Relaxed structures: GaAs/AlAs on In0.375Al0.625As(001)

Each layer is strained to the substrate's lattice, and an alloy is one quasirandom cell.

A superlattice of the two layers (Al6As12Ga6), relaxed in r2SCAN:
24
Lattice="4.1175 0 0 0 4.1175 0 0 0 32.9984" pbc="T T T"
Ga 0 0 0.68
As 2.059 0 2.056
Ga 2.059 2.059 3.431
As 0 2.059 4.806
Ga 0 0 6.181
As 2.059 0 7.556
Ga 2.059 2.059 8.931
As 0 2.059 10.305
Ga 0 0 11.68
As 2.059 0 13.053
Ga 2.059 2.059 14.428
As 0 2.059 15.809
Al 0 0 17.177
As 2.059 0 18.55
Al 2.059 2.059 19.925
As 0 2.059 21.3
Al 0 0 22.675
As 2.059 0 24.05
Al 2.059 2.059 25.426
As 0 2.059 26.801
Al 0 0 28.177
As 2.059 0 29.553
Al 2.059 2.059 30.927
As 0 2.059 32.296
